Relaxed structures: KSeAsS

In KSeAsS, every As atom was replaced by P or Bi. Each began in the structure of KSeAsS, and the atoms and the lattice relaxed within its symmetry.

KSeAsS (Cc), relaxed in SG4 (VASP):
{"group": "Cc", "cell": {"a": 14.561, "b": 6.31, "c": 6.084, "beta": 113.88}, "sites": [["As", "4a", 0.2019, 0.2953, 0.6699], ["K", "4a", 0.4984, 0.2668, 0.4915], ["S", "4a", 0.0395, 0.2743, 0.5291], ["Se", "4a", 0.2433, 0.3359, 0.3137]]}

KSeAsS (Cc), relaxed in AM05 (VASP):
{"group": "Cc", "cell": {"a": 14.432, "b": 6.418, "c": 6.186, "beta": 111.45}, "sites": [["As", "4a", 0.2004, 0.297, 0.6573], ["K", "4a", 0.0001, 0.2331, 0.0046], ["S", "4a", 0.0392, 0.2754, 0.5354], ["Se", "4a", 0.2433, 0.3428, 0.3069]]}

KSeAsS (Cc), relaxed in HSE06 (our DFT code):
{"group": "Cc", "cell": {"a": 14.481, "b": 6.418, "c": 6.172, "beta": 112.37}, "sites": [["As", "4a", 0.2013, 0.2977, 0.6619], ["K", "4a", 0.4984, 0.2673, 0.497], ["S", "4a", 0.0403, 0.2753, 0.5324], ["Se", "4a", 0.2431, 0.3444, 0.3129]]}

KSeAsS (Cc), relaxed in PBE0 (our DFT code):
{"group": "Cc", "cell": {"a": 14.485, "b": 6.413, "c": 6.16, "beta": 112.39}, "sites": [["As", "4a", 0.2014, 0.2978, 0.6624], ["K", "4a", 0.4983, 0.2675, 0.4967], ["S", "4a", 0.0404, 0.2756, 0.5325], ["Se", "4a", 0.243, 0.344, 0.3127]]}

KSePS (Cc), relaxed in AM05 (VASP):
{"group": "Cc", "cell": {"a": 12.999, "b": 6.429, "c": 6.075, "beta": 105.93}, "sites": [["K", "4a", 0.4854, 0.2718, 0.0606], ["P", "4a", 0.2031, 0.3049, 0.2059], ["S", "4a", 0.041, 0.2812, 0.0948], ["Se", "4a", 0.2536, 0.3641, 0.6006]]}

KSePS (Cc), relaxed in HSE06 (our DFT code):
{"group": "Cc", "cell": {"a": 13.072, "b": 6.409, "c": 6.029, "beta": 105.86}, "sites": [["K", "4a", 0.4832, 0.2722, 0.0582], ["P", "4a", 0.2043, 0.3072, 0.2058], ["S", "4a", 0.0434, 0.2814, 0.0943], ["Se", "4a", 0.2521, 0.3605, 0.6036]]}

KSePS (Cc), relaxed in PBE0 (our DFT code):
{"group": "Cc", "cell": {"a": 13.05, "b": 6.405, "c": 6.014, "beta": 105.65}, "sites": [["K", "4a", 0.4827, 0.2723, 0.0586], ["P", "4a", 0.2046, 0.3076, 0.2051], ["S", "4a", 0.0436, 0.2816, 0.0947], ["Se", "4a", 0.2521, 0.3597, 0.6036]]}

KSeBiS (Cm), relaxed in PBEsol (our DFT code):
{"group": "Cm", "cell": {"a": 6.07, "b": 5.999, "c": 6.754, "beta": 90.77}, "sites": [["Bi", "2a", 0.2622, 0.5, 0.4237], ["K", "2a", 0.2444, 0, 0.9876], ["S", "2a", 0.2467, 0.5, 0.0635], ["Se", "2a", 0.2257, 0, 0.4914]]}

KSeBiS (Cm), relaxed in SG4 (VASP):
{"group": "Cm", "cell": {"a": 6.049, "b": 5.99, "c": 6.872, "beta": 90.84}, "sites": [["Bi", "2a", 0.2609, 0.5, 0.4216], ["K", "2a", 0.2438, 0, 0.9868], ["S", "2a", 0.2461, 0.5, 0.0687], ["Se", "2a", 0.2281, 0, 0.4892]]}

KSeBiS (Cm), relaxed in r2SCAN (VASP):
{"group": "Cm", "cell": {"a": 6.227, "b": 6.075, "c": 6.772, "beta": 91.26}, "sites": [["Bi", "2a", 0.2704, 0.5, 0.4235], ["K", "2a", 0.2451, 0, 0.9878], ["S", "2a", 0.2487, 0.5, 0.0644], ["Se", "2a", 0.2147, 0, 0.4905]]}

KSeBiS (Cm), relaxed in LDA (CP2K):
{"group": "Cm", "cell": {"a": 6.034, "b": 5.971, "c": 6.472, "beta": 90.77}, "sites": [["Bi", "2a", 0.2627, 0.5, 0.4264], ["K", "2a", 0.2437, 0, 0.9927], ["S", "2a", 0.2457, 0.5, 0.0509], ["Se", "2a", 0.2268, 0, 0.4962]]}

KSePS (Cc), held on the lattice of KSeAsS, relaxed in PBEsol (our DFT code):
{"group": "Cc", "cell": {"a": 14.401, "b": 6.217, "c": 6.067, "beta": 113.88}, "sites": [["K", "4a", 0.4983, 0.2713, 0.486], ["P", "4a", 0.198, 0.2999, 0.6579], ["S", "4a", 0.0429, 0.2788, 0.5273], ["Se", "4a", 0.2439, 0.3538, 0.3329]]}

KSePS (Cc), held on the lattice of KSeAsS, relaxed in AM05 (VASP):
{"group": "Cc", "cell": {"a": 14.465, "b": 6.421, "c": 6.187, "beta": 111.84}, "sites": [["K", "4a", 0.0024, 0.2273, 0.9982], ["P", "4a", 0.1951, 0.3054, 0.6454], ["S", "4a", 0.0434, 0.284, 0.5316], ["Se", "4a", 0.2423, 0.3649, 0.329]]}

KSePS (Cc), held on the lattice of KSeAsS, relaxed in HSE06 (our DFT code):
{"group": "Cc", "cell": {"a": 14.479, "b": 6.421, "c": 6.171, "beta": 112.4}, "sites": [["K", "4a", 0.0003, 0.2254, 0.9928], ["P", "4a", 0.1963, 0.3079, 0.6498], ["S", "4a", 0.0443, 0.2855, 0.5304], ["Se", "4a", 0.2422, 0.3634, 0.3312]]}

KSePS (Cc), held on the lattice of KSeAsS, relaxed in PBE0 (our DFT code):
{"group": "Cc", "cell": {"a": 14.483, "b": 6.417, "c": 6.16, "beta": 112.43}, "sites": [["K", "4a", 0.0002, 0.2251, 0.9924], ["P", "4a", 0.1963, 0.3081, 0.6504], ["S", "4a", 0.0444, 0.286, 0.5304], ["Se", "4a", 0.2421, 0.3628, 0.331]]}
